Relaxed point defects in Ba2ZrO4 (I4/mmm)

Each is one defect in a periodic cell, named by the atoms that it adds and removes. Nearby atoms may have rearranged, and its site needn't be the most stable one. Unless it was free, the lattice is the bulk crystal's, which may come from another functional.

One interstitial Cu atom (Ba18CuO36Zr9, charge +2, atomic moments summing to 0.9 μB), loosely relaxed in r2SCAN:
64
Lattice="-6.2947 -6.2947 -6.7371 -6.2947 6.2947 -6.7371 6.2947 -6.2947 -6.7371" pbc="T T T"
O -6.311 -6.195 -18.107
O -4.237 -8.329 -15.605
O -8.385 -4.187 -15.562
Ba -2.101 -10.48 -15.489
O -4.134 -4.185 -15.54
Ba -6.293 -6.273 -15.42
Ba -2.102 -6.307 -15.444
Ba -6.296 -2.095 -15.422
Ba -2.105 -2.062 -15.444
O -2.102 -8.457 -13.532
Zr -4.236 -4.185 -13.51
O -8.396 -2.093 -13.471
O -10.489 0.008 -13.456
Zr -8.398 0.007 -13.457
O -6.306 0.01 -13.457
O -4.192 -6.285 -13.43
O -0.009 -6.286 -13.44
Zr -8.395 -4.184 -13.446
O -6.274 -4.184 -13.381
O -2.098 -4.189 -13.406
O -4.19 -2.084 -13.434
O -0.014 -2.086 -13.437
Ba -2.101 -10.472 -11.516
Cu -2.085 -4.182 -11.478
Ba -10.485 -2.045 -11.489
Ba -6.313 -2.038 -11.489
O -0.015 -8.47 -11.369
Ba -2.106 -6.86 -11.4
Ba -2.109 -1.513 -11.398
O -8.398 -0.046 -11.351
O -4.187 0.104 -11.37
O -3.92 -4.177 -11.316
O -0.25 -4.191 -11.319
O -6.254 -6.334 -8.868
O 2.049 -6.335 -8.869
O -6.257 -2.046 -8.868
O -2.101 -6.304 -8.842
O -2.101 -2.071 -8.842
O -6.36 2.11 -8.81
Ba -4.16 -4.185 -8.68
Ba -0.045 -4.183 -8.678
Ba -4.207 0.02 -8.683
Ba -4.201 4.203 -8.684
Zr -6.272 -6.264 -6.793
Zr 2.066 -6.263 -6.797
O 4.192 -6.206 -6.794
O -6.257 -4.186 -6.814
O 2.053 -4.184 -6.821
Zr -6.272 -2.106 -6.792
Zr 2.068 -2.105 -6.793
Zr -6.257 2.11 -6.782
O -2.103 -4.185 -6.718
O -4.194 -2.085 -6.72
Zr -2.102 -2.08 -6.72
O -0.01 -2.084 -6.72
O -2.103 0.017 -6.74
O -4.219 2.111 -6.661
Ba -4.187 -0.029 -4.753
Ba -0.022 -0.033 -4.754
Ba -4.221 -4.184 -4.746
Ba 0.019 -4.186 -4.749
O 2.106 -2.18 -4.632
O -2.1 -2.027 -4.615
O -2.105 2.105 -4.618

One interstitial C atom (Ba18CO36Zr9, charge +2), loosely relaxed in r2SCAN:
64
Lattice="-6.2947 -6.2947 -6.7371 -6.2947 6.2947 -6.7371 6.2947 -6.2947 -6.7371" pbc="T T T"
O -6.267 -6.188 -18.143
O -4.013 -4.182 -15.663
O -4.218 -8.337 -15.618
O -8.342 -4.182 -15.622
Ba -2.061 -6.344 -15.51
Ba -10.513 -2.06 -15.475
Ba -6.339 -2.036 -15.483
Ba -2.071 -2.014 -15.509
Zr -4.318 -4.184 -13.736
O -2.092 -8.462 -13.546
O -4.15 -6.237 -13.506
O -6.286 -4.185 -13.534
O -8.406 -2.098 -13.49
O -4.167 -2.127 -13.497
O -0.098 -6.269 -13.439
Zr 0.042 -4.177 -13.389
O -0.091 -2.083 -13.441
O -2.368 -4.169 -12.63
Ba -2.102 -10.475 -11.543
Ba -10.479 -2.068 -11.502
Ba -6.327 -2.043 -11.542
O 0.015 -8.464 -11.406
O -4.172 -8.405 -11.396
Ba -2.002 -6.717 -11.433
O -8.394 -4.165 -11.419
O -4.203 -4.221 -11.4
C -2.898 -4.167 -11.386
O 0.317 -4.183 -11.365
Ba -1.986 -1.635 -11.422
O -8.317 -0.039 -11.385
O -4.17 0.043 -11.392
O -6.249 -6.331 -8.903
O 2.079 -6.313 -8.875
O -6.238 -2.029 -8.904
O -2.08 -6.4 -8.843
Ba -0.069 -4.181 -8.804
Ba 4.165 -4.183 -8.777
O -2.088 -1.942 -8.831
Ba -4.115 -4.172 -8.682
Ba -4.22 -0.001 -8.734
Ba -0.044 -0.026 -8.744
O -6.685 2.122 -8.719
O -6.241 -4.178 -6.853
O -4.245 2.116 -6.908
Zr -6.278 -6.256 -6.819
O -4.188 -6.28 -6.768
O 0.003 -6.3 -6.754
Zr 2.083 -6.266 -6.792
O 4.203 -6.193 -6.803
O -2.103 -4.178 -6.77
O 2.037 -4.18 -6.81
Zr -6.281 -2.101 -6.818
O -4.191 -2.073 -6.756
O 0.002 -2.052 -6.755
Zr 2.083 -2.101 -6.8
Zr -2.135 2.114 -6.785
Zr -2.091 -6.292 -6.742
Zr -2.093 -2.066 -6.733
O -2.116 0.036 -6.738
Ba -4.217 -4.183 -4.81
Ba -0.02 -4.183 -4.75
Ba -4.181 0 -4.76
Ba -0.033 -0.027 -4.805
O -2.02 -2.038 -4.64

One interstitial C atom (Ba18CO36Zr9, charge +4), loosely relaxed in r2SCAN:
64
Lattice="-6.2947 -6.2947 -6.7371 -6.2947 6.2947 -6.7371 6.2947 -6.2947 -6.7371" pbc="T T T"
O -6.291 -5.335 -18.155
O -4.099 -8.339 -15.627
O -4.146 -4.198 -15.596
Ba -2.125 -6.255 -15.483
Ba -6.295 -6.216 -15.452
Ba -6.295 -2.178 -15.453
Ba -2.125 -2.139 -15.483
Zr -4.215 -8.37 -13.551
O -4.199 -6.29 -13.512
O -6.295 -4.198 -13.527
Zr -4.193 -4.197 -13.491
O -2.091 -4.197 -13.495
Zr 0.001 -4.198 -13.454
O -8.391 -2.105 -13.513
O -4.198 -2.104 -13.513
O -2.044 -8.447 -13.367
O 0 -6.317 -13.372
O 0.001 -2.079 -13.376
O -10.546 0.054 -13.366
O -2.043 0.052 -13.366
O -0.004 -10.494 -13.325
C 0 -10.494 -12.013
Ba -2.217 -6.222 -11.507
Ba -10.373 -2.172 -11.508
Ba -2.213 -2.172 -11.508
Ba -6.294 -2.066 -11.536
O 0.001 -9.354 -11.42
O -4.124 -4.197 -11.382
O -0.001 -4.195 -11.375
O -8.3 -0.01 -11.41
O -4.291 -0.007 -11.41
O -2.202 -6.351 -8.89
O 2.197 -6.347 -8.891
O -6.295 -6.227 -8.858
O -6.293 -2.171 -8.856
O -2.198 -2.046 -8.89
O -2.147 2.096 -8.86
Ba -4.111 -4.197 -8.761
Ba 0.001 -4.196 -8.769
Ba 4.109 -4.196 -8.762
O -6.295 2.095 -8.832
Ba -4.169 0.039 -8.746
Ba -4.169 4.155 -8.745
O 0 -6.341 -6.87
O 0 -2.054 -6.869
Zr -6.294 -1.971 -6.929
Zr -2.079 -6.319 -6.814
Zr 2.08 -6.319 -6.814
O -2.038 -4.198 -6.832
O 2.039 -4.197 -6.832
Zr -2.079 -2.076 -6.815
O -2.096 0.004 -6.777
O -4.203 2.096 -6.758
Zr -2.102 2.097 -6.755
O -4.251 -2.155 -6.63
Ba 0 -4.198 -4.806
Ba 0 -0.036 -4.799
Ba -4.078 0.07 -4.771
Ba -3.627 -4.196 -4.657
Ba 3.631 -4.197 -4.66
O -2.007 -2.09 -4.674
O 2.005 -2.091 -4.672
O -2.171 2.096 -4.646
Zr 0.001 -0.132 -0.194

One interstitial C atom (Ba18CO36Zr9, charge -2), loosely relaxed in r2SCAN:
64
Lattice="-6.2947 -6.2947 -6.7371 -6.2947 6.2947 -6.7371 6.2947 -6.2947 -6.7371" pbc="T T T"
O -6.201 -6.205 -18.1
O -4.202 -8.367 -15.614
O -8.358 -4.196 -15.616
O -4.132 -4.14 -15.622
Ba -2.079 -10.47 -15.476
Ba -2.1 -6.273 -15.472
Ba -10.466 -2.094 -15.477
Ba -6.27 -2.101 -15.469
Ba -2.117 -2.113 -15.453
Ba -6.239 -6.243 -15.445
O -2.018 -4.205 -13.687
O -4.215 -2.023 -13.658
Zr -4.185 -8.37 -13.484
O -2.086 -8.39 -13.476
O -4.134 -6.287 -13.507
Zr -8.365 -4.188 -13.481
O -6.283 -4.135 -13.524
O -8.38 -2.088 -13.474
Zr -4.172 -4.18 -13.404
Ba -2.101 -10.465 -11.524
Ba -2.149 -6.198 -11.466
Ba -6.189 -2.154 -11.468
Ba -10.456 -2.096 -11.518
Ba -1.987 -1.995 -11.454
O 0.072 -8.381 -11.38
O 0.123 -4.194 -11.409
O -8.383 0.075 -11.381
O -4.199 0.103 -11.406
C -3.73 -3.745 -11.274
O -4.743 -4.733 -11.203
O -2.045 -6.351 -8.857
O 2.131 -6.174 -8.912
O -6.342 -2.049 -8.857
O -6.163 2.113 -8.915
Ba -0.01 -4.171 -8.763
O -1.915 -1.933 -8.813
Ba -4.166 0.003 -8.762
Ba -4.202 -4.202 -8.702
O -4.171 -6.3 -6.767
Zr 2.117 -6.282 -6.784
O 0.017 -6.249 -6.768
O -6.301 -4.173 -6.756
O -2.083 -4.185 -6.808
O 2.113 -4.161 -6.802
O -4.183 -2.082 -6.816
Zr -2.094 -2.097 -6.771
O -6.264 0.015 -6.766
Zr -6.277 2.114 -6.783
O -4.157 2.114 -6.815
Zr -6.272 -6.277 -6.747
Zr -2.069 -6.298 -6.746
O 4.214 -6.239 -6.737
Zr -6.295 -2.073 -6.747
O 0.019 -2.101 -6.698
O -2.092 0.016 -6.711
O -6.24 4.212 -6.747
Ba -4.18 -4.186 -4.762
Ba 0.039 -4.21 -4.797
Ba -4.209 0.025 -4.794
Ba -0.143 -0.151 -4.712
O 2.124 -2.156 -4.637
O -2.149 -2.143 -4.635
O -2.167 2.11 -4.637
O -0.059 -0.049 -2.089

One interstitial C atom (Ba18CO36Zr9, charge -1, atomic moments summing to 0.6 μB), loosely relaxed in r2SCAN:
64
Lattice="-6.2947 -6.2947 -6.7371 -6.2947 6.2947 -6.7371 6.2947 -6.2947 -6.7371" pbc="T T T"
O -6.253 -6.261 -18.121
O -4.147 -8.299 -15.609
O -4.171 -4.171 -15.606
Ba -2.097 -10.466 -15.478
Ba -6.313 -6.259 -15.464
Ba -2.098 -6.268 -15.495
Ba -6.203 -2.156 -15.495
Ba -2.1 -2.057 -15.466
Zr -4.196 -8.362 -13.489
O -2.098 -8.422 -13.492
O -4.175 -6.261 -13.466
O -0.02 -6.261 -13.463
Zr -8.393 -4.16 -13.481
O -6.291 -4.185 -13.537
Zr -4.193 -4.169 -13.474
Zr -0.003 -4.17 -13.473
O -4.169 -2.065 -13.51
O -2.098 -4.167 -13.448
O -8.391 -2.119 -13.321
Ba -2.099 -6.323 -11.582
Ba -2.097 -10.446 -11.506
Ba -6.315 -6.251 -11.505
Ba -10.489 -2.055 -11.524
Ba -6.295 -2.056 -11.523
Ba -2.097 -2.083 -11.503
O 0.027 -8.397 -11.394
O -4.304 -4.068 -11.4
O 0.108 -4.063 -11.401
O -4.237 0.037 -11.383
O -8.393 0.126 -11.388
O -2.103 -7.052 -8.952
C -2.093 -5.676 -8.99
O 2.167 -6.268 -8.871
O -6.341 -2.004 -8.871
O -2.098 -2.006 -8.862
O -6.319 2.123 -8.87
O -2.099 2.096 -8.872
Ba -4.291 4.137 -8.758
Ba -4.236 -4.059 -8.748
Ba 0.04 -4.058 -8.747
Ba -4.18 0.034 -8.726
Zr -6.29 -6.262 -6.77
O -4.198 -6.308 -6.821
Zr -2.099 -6.281 -6.819
O 0.002 -6.309 -6.818
Zr 2.093 -6.261 -6.769
O -6.284 -4.166 -6.773
O 2.089 -4.166 -6.774
Zr -6.294 -2.067 -6.752
O -4.202 -2.035 -6.767
O 0.006 -2.034 -6.769
O -2.099 0.041 -6.756
O -4.2 2.11 -6.799
O -6.322 4.23 -6.777
O 4.197 -6.252 -6.704
Zr -2.098 -2.065 -6.723
O -2.099 -4.094 -6.582
Ba -4.177 -4.204 -4.787
Ba -0.019 -4.205 -4.789
Ba -4.174 0.043 -4.767
O 2.071 -2.102 -4.658
O -2.096 -1.946 -4.611
O -2.098 2.031 -4.621
O -0.072 0.027 -2.134

One interstitial C atom (Ba18CO36Zr9, charge +1, atomic moments summing to 0.6 μB), loosely relaxed in r2SCAN:
64
Lattice="-6.2947 -6.2947 -6.7371 -6.2947 6.2947 -6.7371 6.2947 -6.2947 -6.7371" pbc="T T T"
O -6.179 -6.245 -18.122
O -8.389 -4.196 -15.593
O -4.213 -4.139 -15.599
Ba -2.097 -10.467 -15.471
Ba -6.313 -6.258 -15.469
Ba -6.151 -2.176 -15.456
Ba -2.101 -2.025 -15.466
Ba -2.099 -6.242 -15.446
Zr -4.205 -8.355 -13.491
O -2.098 -8.346 -13.51
O -4.187 -6.25 -13.52
O -6.29 -4.154 -13.486
Zr -8.393 -4.145 -13.486
Zr -4.202 -4.148 -13.486
O -2.098 -4.13 -13.524
O -4.195 -2.054 -13.468
O 0 -2.054 -13.468
O -8.394 -2.027 -13.452
Zr -8.393 0.045 -13.236
Ba -2.097 -6.212 -11.787
Ba -2.102 -10.396 -11.489
Ba -6.303 -6.248 -11.498
Ba -6.254 -2.107 -11.49
Ba -2.095 -2.066 -11.505
O 0.054 -8.385 -11.394
O -8.394 -4.15 -11.373
O -4.181 -4.152 -11.381
O -0.011 -4.157 -11.381
O -4.308 0.041 -11.386
O -8.393 0.036 -11.266
O -2.1 -7.184 -9.396
O 2.153 -6.268 -8.856
C -2.097 -6.042 -8.95
O -6.255 -2.094 -8.87
O -2.102 -2.069 -8.858
O 2.064 -2.094 -8.868
O -6.28 2.16 -8.863
Ba -4.267 -4.05 -8.716
Ba 0.068 -4.043 -8.717
Ba -4.18 0.046 -8.732
Ba -4.34 4.115 -8.72
O -4.143 -6.251 -6.888
O -0.053 -6.251 -6.889
Zr -6.286 -2.06 -6.755
O -4.194 -2.041 -6.763
O -0.002 -2.04 -6.761
O -6.304 0.045 -6.785
Zr -6.29 -6.246 -6.746
Zr 2.093 -6.246 -6.747
O 4.197 -6.241 -6.682
O -6.292 -4.155 -6.747
O -2.097 -4.16 -6.665
O 2.094 -4.156 -6.749
Zr -2.098 -2.049 -6.731
O -2.099 0.049 -6.732
Zr -6.289 2.147 -6.749
O -4.201 2.141 -6.748
Ba -4.234 -4.109 -4.757
Ba 0.043 -4.11 -4.756
Ba -4.187 0.043 -4.761
Ba -4.239 4.191 -4.751
O 2.043 -2.091 -4.657
O -2.095 -2.02 -4.629
O -0.053 0.022 -2.118

One interstitial C atom (Ba18CO36Zr9, charge +3, atomic moments summing to 0.6 μB), loosely relaxed in r2SCAN:
64
Lattice="-6.2947 -6.2947 -6.7371 -6.2947 6.2947 -6.7371 6.2947 -6.2947 -6.7371" pbc="T T T"
O -6.295 -5.392 -18.164
O -4.111 -8.345 -15.63
O -4.138 -4.198 -15.582
Ba -2.123 -6.253 -15.481
Ba -6.295 -6.206 -15.489
Ba -6.295 -2.187 -15.489
Ba -2.123 -2.141 -15.481
Zr -4.216 -8.371 -13.545
O -4.206 -6.287 -13.511
O -6.295 -4.197 -13.526
Zr -4.197 -4.197 -13.488
O -2.092 -4.197 -13.48
O -8.384 -2.108 -13.511
O -4.206 -2.107 -13.511
O -0.001 -10.493 -13.413
O -2.066 -8.406 -13.401
Zr 0 -4.198 -13.437
O 0 -2.075 -13.353
O -10.524 0.012 -13.4
O -2.065 0.011 -13.4
O 0.001 -6.321 -13.35
C 0.006 -10.494 -12.038
Ba -2.217 -6.235 -11.507
Ba -10.373 -2.16 -11.507
Ba -2.216 -2.161 -11.507
Ba -6.294 -2.065 -11.533
O 0 -9.297 -11.428
O -4.139 -4.197 -11.374
O -0.001 -4.195 -11.36
O -8.3 -0.02 -11.408
O -4.29 -0.016 -11.409
O -2.186 -6.345 -8.892
O 2.185 -6.344 -8.893
O -2.183 -2.053 -8.893
O -6.295 -6.248 -8.848
Ba 0 -4.197 -8.762
O -6.294 -2.149 -8.847
O -6.294 2.094 -8.818
O -2.159 2.096 -8.846
Ba -4.121 -4.197 -8.746
Ba 4.12 -4.197 -8.747
Ba -4.171 0.04 -8.744
Ba -4.172 4.153 -8.744
O 0 -6.338 -6.867
O 0 -2.057 -6.866
Zr -6.294 -1.998 -6.899
Zr -2.079 -6.318 -6.807
Zr 2.078 -6.318 -6.808
O -2.046 -4.198 -6.821
O 2.047 -4.197 -6.821
Zr -2.078 -2.077 -6.808
O -2.089 0.007 -6.775
Zr -2.098 2.097 -6.752
O -4.229 -2.112 -6.663
O -4.203 2.098 -6.742
Ba 0 -4.198 -4.795
Ba 0 -0.036 -4.796
Ba -4.076 0.059 -4.77
Ba -3.732 -4.197 -4.674
Ba 3.735 -4.198 -4.677
O -2.006 -2.08 -4.672
O 2.006 -2.082 -4.671
O -2.156 2.096 -4.637
Zr 0 -0.104 -0.163

One interstitial Co atom (Ba18CoO36Zr9, charge +3, atomic moments summing to 3.8 μB), loosely relaxed in r2SCAN:
64
Lattice="-6.2947 -6.2947 -6.7371 -6.2947 6.2947 -6.7371 6.2947 -6.2947 -6.7371" pbc="T T T"
O -6.271 -6.264 -18.106
O -4.162 -8.379 -15.584
O -8.386 -4.199 -15.57
Ba -2.088 -10.493 -15.469
Ba -2.102 -6.341 -15.488
O -4.321 -4.2 -15.531
Ba -2.102 -2.052 -15.484
Ba -6.234 -6.258 -15.448
Ba -6.234 -2.138 -15.449
O -2.099 -4.199 -13.704
O -8.391 -2.059 -13.625
O -2.098 -8.422 -13.508
Zr -4.139 -4.197 -13.488
Zr -0.059 -4.197 -13.49
Zr -4.198 -0.004 -13.472
O -0.022 -10.493 -13.442
O -4.184 -6.289 -13.42
O -0.014 -6.29 -13.422
O -4.185 -2.105 -13.42
O -0.013 -2.106 -13.421
O -6.256 -4.196 -13.311
Ba -2.101 -6.625 -11.577
Ba -2.096 -1.771 -11.58
Ba -10.441 -2.041 -11.504
Ba -6.346 -2.048 -11.501
O 0.021 -8.423 -11.369
O -8.394 -0.11 -11.422
O -4.218 0.027 -11.368
O -3.615 -4.194 -11.249
O -0.584 -4.2 -11.25
Co -2.099 -4.199 -10.109
O -2.095 -5.714 -8.973
O -2.103 -2.682 -8.974
O 2.129 -6.309 -8.846
O -6.322 -2.079 -8.846
O -6.174 2.1 -8.796
Ba -4.253 0.048 -8.71
Ba -4.252 4.149 -8.709
Ba -4.53 -4.199 -8.646
Ba 0.325 -4.196 -8.645
O -2.098 -0.041 -6.887
O -4.189 -6.286 -6.813
O -0.005 -6.286 -6.808
O 4.198 -6.266 -6.77
O -4.19 -2.109 -6.808
O -0.007 -2.109 -6.811
Zr -2.098 -6.235 -6.726
O 2.122 -4.197 -6.709
Zr -2.098 -2.159 -6.727
Zr -6.291 -2.097 -6.736
Zr 2.095 -2.096 -6.735
Zr -2.1 2.098 -6.742
Zr -6.291 6.291 -6.736
O -4.238 2.097 -6.571
O -2.098 -4.197 -6.517
Ba -4.144 -0.057 -4.765
Ba -0.048 -0.051 -4.765
Ba -4.232 -4.199 -4.723
Ba 0.04 -4.199 -4.723
Ba 4.194 -4.196 -4.744
O -2.092 -1.99 -4.684
O 2.07 -2.127 -4.631
O -2.102 2.099 -4.642
O -0.027 -0.028 -2.111

One interstitial Co atom (Ba18CoO36Zr9, charge +1, atomic moments summing to 1.9 μB), loosely relaxed in r2SCAN:
64
Lattice="-6.2947 -6.2947 -6.7371 -6.2947 6.2947 -6.7371 6.2947 -6.2947 -6.7371" pbc="T T T"
O -6.281 -6.204 -18.115
O -8.391 -4.195 -15.57
O -4.285 -4.2 -15.577
Ba -2.098 -6.333 -15.455
Ba -2.097 -2.066 -15.457
Ba -6.275 -6.247 -15.426
Ba -6.271 -2.146 -15.425
O -2.097 -4.197 -13.668
O -2.098 -8.48 -13.523
O -4.178 -6.305 -13.451
O -0.017 -6.305 -13.451
Zr -4.18 -4.198 -13.505
O -8.392 -2.109 -13.456
O -4.178 -2.09 -13.451
O -10.487 -0.013 -13.468
Zr -8.394 -0.01 -13.458
O -6.299 -0.012 -13.465
O -6.274 -4.199 -13.39
O -0.018 -2.091 -13.448
Co -2.097 -4.196 -11.588
Ba -10.491 -2.068 -11.496
Ba -6.293 -2.069 -11.496
O 0.008 -8.487 -11.377
Ba -2.099 -6.858 -11.354
Ba -2.097 -1.523 -11.355
O -4.209 0.089 -11.377
O -3.983 -4.196 -11.349
O -0.212 -4.197 -11.348
O -8.396 -0.035 -11.346
O 2.062 -6.328 -8.875
O -6.256 -2.067 -8.874
O 2.065 -2.067 -8.875
O -2.096 -6.335 -8.815
O -2.099 -2.059 -8.817
O -6.206 2.097 -8.84
Ba -4.125 -4.198 -8.719
Ba -0.071 -4.199 -8.719
Ba 4.196 -4.196 -8.744
Ba -4.215 0.046 -8.689
Ba -4.22 4.149 -8.687
Zr -6.267 -6.276 -6.795
Zr 2.07 -6.276 -6.794
O 4.196 -6.21 -6.792
O -6.248 -4.198 -6.821
O 2.052 -4.198 -6.819
Zr -6.266 -2.12 -6.794
Zr 2.07 -2.119 -6.794
Zr -6.309 2.097 -6.768
O -2.098 -4.197 -6.727
O -4.192 -2.088 -6.73
Zr -2.098 -2.089 -6.722
O -0.004 -2.088 -6.733
O -2.098 0.01 -6.716
O -4.216 2.097 -6.654
Zr -2.098 2.098 -6.699
Ba -4.214 -4.195 -4.752
Ba 0.018 -4.195 -4.752
Ba 4.197 -4.206 -4.789
Ba -4.202 -0.033 -4.758
Ba 0.007 -0.034 -4.758
O 2.089 -2.191 -4.639
O -2.096 -2.062 -4.61
O -2.098 2.098 -4.605
O 0.036 -0.037 -2.137

One interstitial Co atom (Ba18CoO36Zr9, charge -1), loosely relaxed in r2SCAN:
64
Lattice="-6.2947 -6.2947 -6.7371 -6.2947 6.2947 -6.7371 6.2947 -6.2947 -6.7371" pbc="T T T"
O -6.269 -6.226 -18.115
O -4.349 -4.2 -15.624
Ba -2.098 -6.335 -15.453
Ba -2.098 -2.06 -15.456
Ba -6.283 -6.232 -15.425
Ba -6.282 -2.164 -15.424
O -2.098 -4.2 -13.799
O -2.097 -8.461 -13.516
O -4.203 -6.32 -13.487
Zr -4.14 -4.198 -13.464
Zr -0.056 -4.197 -13.463
O -4.201 -2.077 -13.491
O -10.485 -0.006 -13.455
O -6.301 -0.005 -13.454
O -6.295 -4.199 -13.393
O -8.393 -2.111 -13.383
Zr -8.393 -0.015 -13.431
Co -2.099 -4.196 -11.795
Ba -6.266 -6.303 -11.491
Ba -6.262 -2.094 -11.495
O 0.026 -8.461 -11.376
O -4.102 -4.193 -11.366
O -0.096 -4.186 -11.366
O -4.222 0.066 -11.378
Ba -2.098 -6.68 -11.333
O -8.393 -4.194 -11.309
Ba -2.097 -1.711 -11.329
O -8.394 -0.002 -11.321
O -6.263 -6.301 -8.873
O 2.071 -6.302 -8.874
O -6.267 -2.092 -8.874
O 2.076 -2.091 -8.872
O -6.141 2.097 -8.886
O -2.096 -6.433 -8.755
Ba -4.053 -4.198 -8.794
Ba -0.142 -4.198 -8.796
O -2.095 -1.964 -8.755
O -2.096 2.096 -8.817
Ba 4.195 -4.2 -8.727
Ba -4.207 0.062 -8.69
Ba -4.208 4.13 -8.689
Zr -6.268 -6.28 -6.784
Zr 2.072 -6.28 -6.784
O 4.197 -6.231 -6.781
O -6.276 -4.198 -6.78
O -2.098 -4.198 -6.753
O 2.08 -4.198 -6.78
Zr -6.267 -2.116 -6.783
Zr 2.072 -2.117 -6.782
O -6.29 4.219 -6.755
O -4.19 -2.096 -6.718
Zr -2.098 -2.086 -6.696
O -0.005 -2.098 -6.718
O -6.287 -0.024 -6.749
O -4.195 2.097 -6.657
Zr -2.098 2.097 -6.671
O -2.098 0.011 -6.645
Ba -4.213 -4.198 -4.754
Ba 0.019 -4.197 -4.753
Ba 4.194 -4.198 -4.788
Ba -4.225 -0.007 -4.755
Ba -4.23 4.199 -4.755
O 2.073 -2.164 -4.639
O -2.099 -2.092 -4.585

One interstitial Co atom (Ba18CoO36Zr9, atomic moments summing to 0.9 μB), loosely relaxed in r2SCAN:
64
Lattice="-6.2947 -6.2947 -6.7371 -6.2947 6.2947 -6.7371 6.2947 -6.2947 -6.7371" pbc="T T T"
O -6.275 -6.214 -18.117
O -8.392 -4.196 -15.56
O -4.333 -4.201 -15.592
Ba -2.097 -6.336 -15.449
Ba -6.278 -6.239 -15.431
Ba -6.272 -2.155 -15.43
Ba -2.099 -2.062 -15.45
O -2.098 -4.198 -13.762
O -2.098 -8.474 -13.515
O -4.195 -6.313 -13.468
O 0 -6.313 -13.467
Zr -4.157 -4.198 -13.466
Zr -0.038 -4.197 -13.466
O -4.195 -2.082 -13.467
O -0.001 -2.082 -13.467
O -10.485 -0.007 -13.459
Zr -8.393 -0.011 -13.451
O -6.301 -0.007 -13.458
O -6.286 -4.198 -13.388
O -8.392 -2.107 -13.436
Co -2.097 -4.195 -11.758
Ba -10.504 -2.082 -11.49
Ba -6.281 -2.081 -11.489
O 0.015 -8.475 -11.379
O -4.216 0.079 -11.38
Ba -2.098 -6.755 -11.349
O -4.026 -4.194 -11.348
O -0.17 -4.193 -11.347
Ba -2.097 -1.631 -11.347
O -8.395 -0.03 -11.339
O 2.072 -6.318 -8.873
O -6.263 -2.078 -8.872
O 2.072 -2.076 -8.873
O -6.158 2.096 -8.855
O -2.095 -6.324 -8.796
O -2.099 -2.075 -8.797
Ba -4.119 -4.198 -8.741
Ba -0.076 -4.198 -8.741
Ba 4.196 -4.196 -8.741
Ba -4.215 0.056 -8.694
Ba -4.218 4.14 -8.692
Zr -6.27 -6.281 -6.785
Zr 2.073 -6.281 -6.785
O 4.197 -6.217 -6.781
O -6.253 -4.198 -6.809
O 2.058 -4.198 -6.809
Zr -6.269 -2.115 -6.785
Zr 2.073 -2.115 -6.785
O -2.098 -4.197 -6.72
O -4.19 -2.093 -6.722
Zr -2.098 -2.089 -6.716
O -0.006 -2.093 -6.723
O -2.098 0.007 -6.698
O -4.205 2.097 -6.652
Zr -2.098 2.098 -6.689
Ba 4.197 -4.204 -4.779
Ba -4.213 -0.021 -4.753
Ba 0.018 -0.02 -4.752
Ba -4.227 -4.195 -4.74
Ba 0.032 -4.197 -4.74
O 2.082 -2.18 -4.642
O -2.096 -2.066 -4.603
O -2.099 2.098 -4.594
O 0.027 -0.026 -2.135

One interstitial Co atom (Ba18CoO36Zr9, charge +2, atomic moments summing to 2.9 μB), loosely relaxed in r2SCAN:
64
Lattice="-6.2947 -6.2947 -6.7371 -6.2947 6.2947 -6.7371 6.2947 -6.2947 -6.7371" pbc="T T T"
O -6.296 -6.195 -18.122
O -4.235 -8.345 -15.609
O -4.198 -4.199 -15.569
Ba -2.097 -6.336 -15.466
Ba -2.099 -2.056 -15.465
Ba -6.292 -6.285 -15.437
Ba -6.298 -2.11 -15.438
Zr -4.227 -4.198 -13.566
O -2.098 -8.471 -13.541
O -2.098 -4.199 -13.505
O -8.392 -2.108 -13.468
O -10.485 0 -13.47
Zr -8.393 -0.007 -13.459
O -6.301 0 -13.469
O -4.193 -6.294 -13.447
O -0.002 -6.294 -13.447
O -6.268 -4.197 -13.372
O -4.194 -2.101 -13.448
O -0.003 -2.102 -13.446
Ba -2.098 -10.478 -11.526
Co -2.097 -4.199 -11.548
Ba -10.476 -2.046 -11.489
Ba -6.309 -2.046 -11.488
O 0.007 -8.489 -11.383
Ba -2.099 -6.908 -11.368
O -8.394 -4.192 -11.356
Ba -2.098 -1.498 -11.369
O -8.394 -0.071 -11.355
O -4.196 0.098 -11.384
O -3.863 -4.197 -11.322
O -0.332 -4.202 -11.322
O 2.054 -6.348 -8.873
O -6.251 -2.051 -8.871
O -2.097 -6.339 -8.827
Ba 4.197 -4.199 -8.76
O -2.098 -2.055 -8.826
O -6.291 2.098 -8.833
O -2.096 2.093 -8.826
Ba -4.147 -4.197 -8.686
Ba -0.049 -4.197 -8.686
Ba -4.2 0.009 -8.7
Ba -4.192 4.185 -8.701
Zr -6.267 -6.278 -6.799
Zr 2.07 -6.277 -6.798
O 4.197 -6.216 -6.8
O -6.25 -4.198 -6.83
O 2.055 -4.198 -6.83
Zr -6.267 -2.118 -6.797
Zr 2.072 -2.118 -6.797
Zr -6.264 2.097 -6.83
O -2.098 -4.197 -6.729
O -4.189 -2.101 -6.731
Zr -2.098 -2.092 -6.722
O -0.006 -2.101 -6.732
O -2.098 0.008 -6.733
Zr -2.098 2.097 -6.707
O -4.223 2.098 -6.636
Ba -4.221 -4.199 -4.755
Ba 0.026 -4.201 -4.754
Ba -4.175 -0.051 -4.753
Ba -0.019 -0.051 -4.753
O 2.089 -2.194 -4.646
O -2.097 -2.029 -4.618
O 0.044 -0.055 -2.136
